Relaxed structures: P-3m1 HfTe2(0001) on P6/mmm LaZn5(0001)

7 cells of HfTe2(0001) on 4 of LaZn5(0001), with [1-540] along [11-20]; the film is strained by +3.2% and +3.2% in the plane and −2.6% along its normal. The learned potential PET-MAD placed the film on the substrate, for up to three pairs of terminations. DFT then relaxed up to 6 Å on each side of the interface, with the rest of the substrate held and the rest of the film rigid, and the same atoms of each slab alone.

The interface (14 Hf, 12 La, 28 Te and 60 Zn atoms), relaxed in r2SCAN+rVV10:
114
Lattice="10.8196 0 0 -5.4098 9.3701 0 0 0 38.4" pbc="T T F"
Zn 1.353 2.348 7.595
Zn 4.053 2.34 7.596
Zn 6.762 2.348 7.595
Zn 9.463 2.34 7.596
Zn 0 4.683 7.596
Zn 5.41 4.683 7.596
Zn -1.352 7.034 7.595
Zn 1.348 7.025 7.596
Zn 4.057 7.034 7.595
Zn 6.758 7.025 7.596
Zn -2.705 9.368 7.596
Zn 2.705 9.368 7.596
La 0.001 0.001 9.686
La 5.411 0.001 9.686
La -2.704 4.686 9.686
La 2.706 4.686 9.686
Zn 2.703 1.562 9.761
Zn 8.112 1.562 9.761
Zn 0.001 3.123 9.76
Zn 5.411 3.123 9.76
Zn -0.002 6.247 9.761
Zn 5.407 6.247 9.761
Zn -2.704 7.808 9.76
Zn 2.706 7.808 9.76
Zn 2.705 0 11.807
Zn 8.115 0 11.807
Zn -1.351 2.341 11.808
Zn 1.353 2.344 11.808
Zn 4.059 2.341 11.808
Zn 6.763 2.344 11.808
Zn 0 4.685 11.807
Zn 5.41 4.685 11.807
Zn -4.056 7.026 11.808
Zn -1.352 7.029 11.808
Zn 1.354 7.026 11.808
Zn 4.058 7.029 11.808
La 5.379 0.051 13.942
Zn 2.631 1.56 13.878
Zn 8.123 1.554 13.911
Zn 0.034 3.038 13.886
Zn 5.447 3.185 13.887
La -2.65 4.677 13.933
La 2.698 4.675 13.902
Zn 5.431 6.175 13.881
Zn 0.027 6.321 13.883
Zn -2.688 7.802 13.875
Zn 2.635 7.805 13.892
La 5.394 9.313 13.957
Zn 4.041 2.365 15.837
Zn 0.032 4.678 15.808
Zn 2.711 -0.001 15.945
Zn 4.033 6.98 15.856
Zn 6.767 7.006 15.908
Zn 6.755 2.338 15.992
Zn 9.455 2.356 16.024
Zn -1.358 7.003 15.972
Zn 2.702 9.357 15.984
Zn 1.381 2.386 16.079
Zn 5.364 4.67 16.091
Zn 1.389 6.962 16.081
Zn 2.976 1.52 17.988
Zn 5.287 2.835 18.013
Zn -0.102 3.372 17.995
Zn -0.146 5.983 17.983
Zn 5.347 6.542 17.972
Zn -2.768 7.803 17.994
Zn 2.981 7.829 18.015
La 0.123 0.234 18.15
Zn 8.067 1.517 18.058
La 7.88 4.681 18.125
La 0.065 9.111 18.09
La 2.744 4.681 18.286
Te 5.178 4.199 20.727
Te 1.986 6.981 20.75
Te 1.179 2.813 20.757
Te 8.196 1.538 20.856
Te 4.246 0.218 20.979
Te -1.8 5.614 20.959
Te 5.904 8.171 20.975
Hf 2.794 4.661 22.416
Hf 5.855 2.005 22.605
Hf -1.057 3.343 22.599
Hf 6.643 5.94 22.646
Hf 3.562 8.665 22.611
Hf 1.955 0.671 22.675
Hf -0.268 7.364 22.662
Te 3.543 2.505 24.225
Te 0.538 5.092 24.219
Te 4.278 6.399 24.221
Te -0.35 1.115 24.296
Te 7.431 3.736 24.28
Te -2.634 7.779 24.286
Te 1.264 9.16 24.277
Te 4.326 0.204 27.501
Te 8.19 1.543 27.501
Te 1.234 2.881 27.501
Te 5.099 4.22 27.501
Te -1.857 5.558 27.501
Te 2.007 6.897 27.501
Te 5.871 8.236 27.501
Hf 2.009 0.644 29.186
Hf 5.873 1.982 29.186
Hf -1.082 3.321 29.186
Hf 2.782 4.659 29.186
Hf 6.646 5.998 29.186
Hf -0.31 7.337 29.186
Hf 3.555 8.675 29.186
Te -0.309 1.098 30.878
Te 3.555 2.437 30.878
Te 7.419 3.775 30.878
Te 0.464 5.114 30.878
Te 4.328 6.452 30.878
Te -2.628 7.791 30.878
Te 1.236 9.13 30.878

The strained slab of P-3m1 HfTe2(0001) alone (14 Hf and 28 Te atoms), relaxed in r2SCAN+rVV10:
42
Lattice="10.8196 0 0 -5.4098 9.3701 0 0 0 23.04" pbc="T T F"
Te 4.344 0.175 6.501
Te 8.21 1.514 6.501
Te 1.254 2.853 6.5
Te 5.118 4.192 6.5
Te -1.837 5.532 6.501
Te 2.027 6.869 6.5
Te 5.893 8.207 6.5
Hf 2.026 0.618 8.195
Hf 5.892 1.952 8.189
Hf -1.065 3.295 8.191
Hf 2.801 4.63 8.191
Hf 6.668 5.969 8.194
Hf -0.287 7.311 8.195
Hf 3.578 8.644 8.191
Te -0.289 1.07 9.878
Te 3.576 2.408 9.878
Te 7.439 3.745 9.878
Te 0.484 5.084 9.878
Te 4.348 6.423 9.879
Te -2.607 7.762 9.879
Te 1.258 9.101 9.878
Te 4.352 0.175 13.163
Te 8.216 1.514 13.163
Te 1.26 2.853 13.163
Te 5.125 4.191 13.163
Te -1.831 5.53 13.163
Te 2.033 6.868 13.163
Te 5.898 8.207 13.163
Hf 2.035 0.615 14.848
Hf 5.899 1.954 14.848
Hf -1.056 3.292 14.848
Hf 2.808 4.631 14.848
Hf 6.672 5.969 14.848
Hf -0.284 7.308 14.848
Hf 3.581 8.646 14.848
Te -0.283 1.069 16.54
Te 3.581 2.408 16.54
Te 7.445 3.747 16.54
Te 0.49 5.085 16.54
Te 4.354 6.424 16.54
Te -2.602 7.762 16.54
Te 1.263 9.101 16.54

The interface (14 Hf, 12 La, 28 Te and 60 Zn atoms), relaxed in r2SCAN+rVV10:
114
Lattice="10.8196 0 0 -5.4098 9.3701 0 0 0 38.4" pbc="T T F"
La 0.001 0.002 7.691
La 5.41 0.002 7.691
Zn 2.709 1.568 7.684
Zn 8.118 1.568 7.684
Zn 0 3.121 7.681
Zn 5.41 3.121 7.681
La -2.704 4.687 7.691
La 2.706 4.687 7.691
Zn 0.004 6.253 7.684
Zn 5.414 6.253 7.684
Zn -2.705 7.806 7.681
Zn 2.705 7.806 7.681
Zn 2.696 0 9.77
Zn 8.106 0 9.77
Zn -1.352 2.342 9.775
Zn 1.349 2.341 9.771
Zn 4.058 2.342 9.775
Zn 6.758 2.341 9.771
Zn -0.009 4.685 9.77
Zn 5.401 4.685 9.77
Zn -4.057 7.027 9.775
Zn -1.356 7.026 9.771
Zn 1.353 7.027 9.775
Zn 4.053 7.026 9.771
La 0 0.002 11.877
La 5.41 0.002 11.877
Zn 2.702 1.559 11.867
Zn 8.112 1.559 11.867
Zn 0.001 3.123 11.867
Zn 5.411 3.123 11.867
La -2.705 4.687 11.877
La 2.705 4.687 11.877
Zn -0.003 6.244 11.867
Zn 5.407 6.244 11.867
Zn -2.704 7.808 11.867
Zn 2.706 7.808 11.867
Zn 8.094 0.006 13.939
Zn 1.341 2.322 13.939
Zn 4.049 2.357 13.935
Zn 1.361 7.015 13.947
Zn -2.677 9.364 13.931
Zn 9.458 2.342 13.979
Zn 6.766 2.354 13.966
Zn -0.019 4.678 13.962
Zn 5.426 4.693 13.982
Zn -4.051 7.029 13.953
Zn -1.36 7.015 13.978
Zn 4.071 7.056 13.957
La 10.804 0.02 16.045
Zn 8.065 1.526 16.024
Zn 2.704 1.562 15.999
Zn 0.04 3.103 16.02
Zn 5.376 3.103 16.023
La 2.725 4.693 16.011
Zn 0.049 6.23 16.026
Zn 5.417 6.298 16.026
Zn -2.72 7.842 16.021
Zn 2.696 7.821 16.033
La -0.02 9.344 16.024
La -2.69 4.686 16.179
Zn 2.658 0.026 18.087
Zn 4.077 2.257 18.082
Zn 1.422 2.409 18.096
Zn 6.757 2.363 18.084
Zn 9.444 2.37 18.099
Zn 0.007 4.667 18.073
Zn 5.419 4.692 18.091
Zn -4.036 7.036 18.082
Zn -1.374 6.99 18.112
Zn 4.021 6.976 18.099
Zn 1.333 7.08 18.096
Zn 2.764 9.365 18.095
Te 7.346 0.688 20.661
Te 0.361 2.018 20.658
Te 4.24 3.337 20.652
Te 8.084 4.681 20.708
Te 1.094 6.032 20.657
Te 5.024 7.329 20.668
Te -1.98 8.706 20.665
Hf 4.997 1.115 22.4
Hf 8.863 2.529 22.424
Hf 1.919 3.799 22.397
Hf 5.842 5.099 22.425
Hf -1.25 6.437 22.419
Hf 2.689 7.813 22.418
Hf -4.283 9.154 22.407
Te 9.635 0.234 24.048
Te 3.463 5.574 24.035
Te 0.361 8.255 24.032
Te 2.684 1.571 24.052
Te 6.544 2.871 24.099
Te -0.375 4.256 24.09
Te -3.522 6.941 24.102
Te 7.325 0.673 27.326
Te 0.369 2.011 27.326
Te 4.234 3.35 27.326
Te 8.098 4.689 27.326
Te 1.142 6.027 27.326
Te 5.006 7.366 27.326
Te -1.949 8.704 27.326
Hf 5.008 1.112 29.011
Hf 8.872 2.451 29.011
Hf 1.917 3.79 29.011
Hf 5.781 5.128 29.011
Hf -1.175 6.467 29.011
Hf 2.689 7.805 29.011
Hf -4.266 9.144 29.011
Te 9.645 0.228 30.703
Te 2.69 1.567 30.703
Te 6.554 2.905 30.703
Te -0.401 4.244 30.703
Te 3.463 5.582 30.703
Te -3.493 6.921 30.703
Te 0.371 8.26 30.703
